Relaxed surfaces of PbZnF6 (R-3)

Miller indices refer to the conventional cell with roughly a = 5.2 Å, c = 14.2 Å. A slab's termination, or an adsorbate's site, needn't be the most stable one. Unless it was free, the lattice is the bulk crystal's, which may come from another functional.

A (01-12) slab (18 F, 3 Pb and 3 Zn atoms), relaxed in r2SCAN+rVV10:
24
Lattice="5.1426 0 0 0 5.6609 0 0 0 25.8788" pbc="T T F"
F 0.688 0.803 7.257
F 4.032 2.757 8.582
F 3.371 5.514 8.649
Pb 5.091 0.995 9.087
Zn 2.573 3.851 9.303
F 1.592 2.196 9.654
F 0.92 4.864 9.684
F 4.422 1.225 11.044
F 3.423 4.077 11.074
F 1.614 0.416 12.378
F 0.915 3.185 12.377
Zn 0 1.484 12.939
Pb 2.571 4.314 12.939
F 3.529 2.552 13.501
F 4.227 5.443 13.502
F 0.72 1.743 14.835
F 1.72 4.551 14.805
F 3.55 0.771 16.225
F 4.222 3.764 16.195
Zn 2.57 4.778 16.576
Pb 0.052 1.973 16.792
F 1.772 3.114 17.23
F 1.11 0.21 17.297
F 4.455 2.165 18.622

A (2-1-16) slab (42 F, 7 Pb and 7 Zn atoms), relaxed in r2SCAN+rVV10:
56
Lattice="7.648 0 0 -3.4579 8.2086 0 0 0 28.0172" pbc="T T F"
F 0.422 3.435 7.288
F -0.442 6.419 7.37
F 5.41 4.421 8.371
Pb -0.105 4.871 8.565
F 1.996 5.41 8.852
Zn 3.674 4.587 9.046
F 3.075 2.767 9.131
F 4.218 0.019 9.166
F 0.118 3.324 10.027
F 1.424 0.765 10.259
F -0.662 5.986 10.263
Pb 3.47 1.249 10.53
Zn -0.345 1.528 10.631
F 5.419 2.093 10.729
F 4.177 5.116 10.844
F 3.199 7.84 10.89
F 2.849 2.587 12.005
F 1.573 5.591 11.99
F 0.296 8.065 12.062
Zn -0.351 6.184 12.198
Pb 3.464 6.37 12.356
F -1.043 4.341 12.54
F 0.015 1.619 12.574
F -2.206 6.956 12.586
F 3.768 4.775 13.661
F 4.97 2.214 13.777
F 2.759 7.661 13.811
Pb -0.732 2.913 14.009
Zn 3.092 2.913 14.009
F 1.214 3.613 14.24
F -0.034 6.374 14.207
F 2.415 1.051 14.356
F -1.48 4.207 15.443
F -2.716 7.08 15.432
F -0.421 1.485 15.477
Pb -0.738 7.666 15.661
Zn 3.077 7.851 15.819
F 4.61 0.236 16.027
F 3.335 3.239 16.013
F 2.43 5.97 15.955
F -0.474 6.196 17.127
F 2.006 0.711 17.173
F 0.765 3.733 17.288
Zn -1.12 4.299 17.386
Pb 2.714 4.578 17.487
F 4.76 5.062 17.758
F 3.388 8.05 17.754
F 6.066 2.503 17.99
F 3.109 3.06 18.886
F 1.966 5.808 18.851
Zn 2.51 1.24 18.971
F 4.187 0.417 19.166
Pb 6.289 0.956 19.453
F 0.774 1.406 19.646
F 3.167 7.616 20.647
F 5.762 2.392 20.729

A (11-26) slab (42 F, 7 Pb and 7 Zn atoms), relaxed in r2SCAN+rVV10:
56
Lattice="7.648 0 0 -3.4579 8.2086 0 0 0 29.1009" pbc="T T F"
F 1.692 4.348 7.248
F -0.639 4.454 9.034
F 0.916 1.953 9.124
F -1.819 7.233 9.072
Pb 1.457 3.88 9.158
F 3.592 3.412 9.254
Zn 5.318 3.993 9.7
F 2.043 5.862 9.656
F 5.951 2.539 10.848
F 3.594 7.974 10.877
F 4.895 5.366 10.971
Pb -2.036 7.363 11.04
Zn 1.859 7.095 11.152
F 1.271 3.752 11.265
F -0.034 6.67 11.255
F 2.214 1.039 11.437
F 4.961 0.401 12.442
F 2.616 5.926 12.541
F 3.767 3.111 12.56
Zn 1.837 2.508 12.707
Pb 5.66 2.314 12.905
F -0.002 1.714 13.039
F -2.252 7.044 13.085
F -1.318 4.265 13.239
F 2.545 1.268 14.185
F 1.525 3.821 14.193
F 0.25 6.428 14.251
Zn -1.628 5.758 14.55
Pb 2.196 5.758 14.55
F 4.143 5.088 14.85
F 5.306 2.039 14.916
F 2.868 7.695 14.908
F -1.937 7.251 15.862
F -1.003 4.472 16.016
F 0.205 1.593 16.062
Pb 2.19 0.993 16.196
Zn 6.014 0.8 16.394
F 4.084 0.197 16.541
F 1.777 5.59 16.56
F 2.89 2.906 16.659
F 5.637 2.268 17.664
F 4.427 4.846 17.846
F 3.122 7.764 17.836
Zn 2.534 4.421 17.948
Pb -1.219 4.153 18.061
F -0.502 6.15 18.13
F 0.799 3.542 18.224
F 1.9 0.768 18.253
F 2.35 5.654 19.445
Zn -0.925 7.523 19.4
F 0.801 8.104 19.847
Pb 2.936 7.636 19.943
F 6.935 1.354 19.977
F -1.436 4.283 20.029
F -2.616 7.062 20.067
F 2.701 7.168 21.853

A (01-12) slab (30 F, 5 Pb and 5 Zn atoms), relaxed in r2SCAN+rVV10 with the first 14 atoms held:
40
Lattice="5.1426 0 0 0 5.6609 0 0 0 33.4626" pbc="T T F"
F 3.492 2.513 13.529
F 4.285 5.396 13.518
F 0.792 1.733 14.794
F 1.779 4.559 14.877
F 4.221 3.78 16.142
F 3.429 0.897 16.152
Pb 0 1.978 16.731
Zn 2.571 4.809 16.731
F 0.921 0.177 17.321
F 1.714 3.06 17.31
F 3.364 5.058 18.586
F 4.35 2.223 18.669
F 1.65 1.444 19.934
F 0.858 4.222 19.944
F 0.683 0.798 7.274
F 4.025 2.744 8.615
F 3.368 5.499 8.683
Pb 5.089 0.981 9.105
Zn 2.571 3.837 9.351
F 1.585 2.181 9.687
F 0.914 4.852 9.704
F 4.42 1.211 11.065
F 3.417 4.057 11.119
F 1.637 0.403 12.403
F 0.912 3.195 12.418
Zn 0.001 1.474 12.936
Pb 2.582 4.307 12.995
Zn 5.141 2.483 20.527
Pb 2.56 5.311 20.467
F 4.23 0.762 21.045
F 3.506 3.554 21.06
F 1.725 5.561 22.343
F 0.722 2.746 22.397
F 3.557 1.776 23.776
F 4.229 4.765 23.758
Zn 2.571 0.12 24.112
Pb 0.054 2.975 24.358
F 1.117 1.213 24.848
F 1.775 4.119 24.779
F 4.459 3.159 26.189
